Relaxed structures: Fd-3m HfMo2(111) on P63/mmc AlTi4N3(0001)

1 cell of HfMo2(111) on 3 of AlTi4N3(0001), with [1-10] along [1-100]; the film is strained by −3.2% and −3.2% in the plane and +2.8% along its normal. The learned potential PET-MAD placed the film on the substrate, for up to three pairs of terminations. DFT then relaxed up to 6 Å on each side of the interface, with the rest of the substrate held and the rest of the film rigid, and the same atoms of each slab alone.

The interface (3 Al, 6 Hf, 12 Mo, 9 N and 12 Ti atoms), relaxed in r2SCAN+rVV10:
42
Lattice="0 5.1589 0 -4.4677 -2.5794 0 0 0 38.4" pbc="T T F"
Al -1.493 0.855 7.619
Al -2.982 3.435 7.619
Al -0.004 3.435 7.619
Ti -2.983 -0.001 9.84
Ti -0.004 -0.001 9.84
Ti -1.494 2.578 9.84
N -1.493 -0.861 10.993
N -2.982 1.719 10.993
N -0.004 1.719 10.993
Ti -2.985 -1.721 12.188
Ti -1.496 0.859 12.188
Ti -0.007 3.438 12.188
N -2.985 0 13.436
N -0.006 -0.001 13.418
N -1.496 2.579 13.432
Ti -1.465 -0.838 14.691
Ti -3.023 1.735 14.689
Ti -0.005 1.682 14.691
N -3.007 -1.732 15.891
N -1.476 0.844 15.893
N -0.002 3.463 15.891
Ti -1.494 2.579 16.945
Ti -2.986 -0.003 16.978
Ti -0.006 -0.001 17.29
Mo -2.23 -1.272 19.344
Mo -4.461 -0.013 19.345
Mo -2.259 1.288 19.343
Hf -0.005 0.003 20.982
Mo -1.495 2.578 21.593
Hf -2.987 -0.004 22.123
Mo -0.751 1.29 23.816
Mo -2.985 2.577 23.815
Mo -0.752 3.871 23.813
Hf -2.979 0.009 25.503
Mo -0.002 0.008 26.047
Hf -1.489 2.591 26.591
Mo -3.721 -1.28 28.26
Mo -1.489 0.01 28.264
Mo -3.719 1.297 28.259
Hf -1.48 2.592 29.918
Mo -2.968 0.007 30.476
Hf -4.461 -2.566 30.915

The strained slab of Fd-3m HfMo2(111) alone (6 Hf and 12 Mo atoms), relaxed in r2SCAN+rVV10:
18
Lattice="0 5.1589 0 -4.4677 -2.5794 0 0 0 25.6" pbc="T T F"
Mo -2.171 -1.221 7.015
Mo -4.421 -0.087 7.019
Mo -2.367 1.318 7.007
Hf -0.009 -0.002 8.579
Mo -1.494 2.581 9.213
Hf -2.988 -0.007 9.711
Mo -0.75 1.287 11.418
Mo -2.992 2.578 11.414
Mo -0.753 3.874 11.415
Hf -2.987 0.003 13.113
Mo -0.01 0.003 13.657
Hf -1.497 2.586 14.201
Mo -3.728 -1.285 15.87
Mo -1.496 0.005 15.874
Mo -3.727 1.292 15.869
Hf -1.488 2.587 17.528
Mo -2.976 0.002 18.086
Hf -0.001 0.008 18.525

The interface (3 Al, 6 Hf, 12 Mo, 9 N and 12 Ti atoms), relaxed in r2SCAN+rVV10:
42
Lattice="0 5.1589 0 -4.4677 -2.5794 0 0 0 36" pbc="T T F"
Al -1.493 0.855 6.532
Al -2.982 3.435 6.532
Al -0.004 3.435 6.532
Ti -2.983 -0.001 8.753
Ti -0.004 -0.001 8.753
Ti -1.494 2.578 8.753
N -1.493 -0.861 9.906
N -2.982 1.719 9.906
N -0.004 1.719 9.906
Ti -2.985 -1.721 11.101
Ti -1.496 0.859 11.101
Ti -0.007 3.438 11.101
N -2.988 -0.002 12.347
N -0.008 0.003 12.347
N -1.493 2.576 12.346
Ti -1.498 -0.857 13.595
Ti -2.986 1.718 13.609
Ti -0.008 1.718 13.605
N -1.507 0.848 14.803
N -2.971 3.433 14.801
N -0.009 3.453 14.8
Ti -4.45 -2.567 15.973
Ti -3.01 0.016 15.972
Ti -1.499 2.55 15.97
Hf -1.508 -0.855 18.262
Mo -2.993 1.723 18.289
Hf -0.019 1.723 19.054
Mo -2.261 0.45 20.747
Mo -2.263 3.003 20.751
Mo -0.006 4.304 20.752
Hf -0.02 1.729 22.411
Mo -1.511 -0.852 22.999
Hf -3.003 1.722 23.574
Mo -3.002 -0.863 25.222
Mo -0.773 0.435 25.221
Mo -0.763 3.014 25.22
Hf -3.002 1.724 26.888
Mo -0.023 1.725 27.432
Hf -1.512 -0.853 27.979
Mo -3.518 0.356 29.591
Mo -1.55 1.955 29.597
Mo -3.92 2.851 29.596

The strained slab of Fd-3m HfMo2(111) alone (6 Hf and 12 Mo atoms), relaxed in r2SCAN+rVV10:
18
Lattice="0 5.1589 0 -4.4677 -2.5794 0 0 0 25.6" pbc="T T F"
Hf -1.5 -0.848 7.017
Mo -3 1.716 7.408
Hf -0.025 1.71 8.07
Mo -2.252 0.427 9.683
Mo -2.252 3.01 9.679
Mo -0.022 4.3 9.682
Hf -0.018 1.723 11.347
Mo -1.509 -0.858 11.924
Hf -2.998 1.724 12.504
Mo -2.997 -0.861 14.152
Mo -0.768 0.437 14.151
Mo -0.759 3.015 14.15
Hf -2.997 1.726 15.819
Mo -0.019 1.727 16.363
Hf -1.507 -0.851 16.909
Mo -3.514 0.357 18.522
Mo -1.546 1.956 18.528
Mo -3.916 2.853 18.526
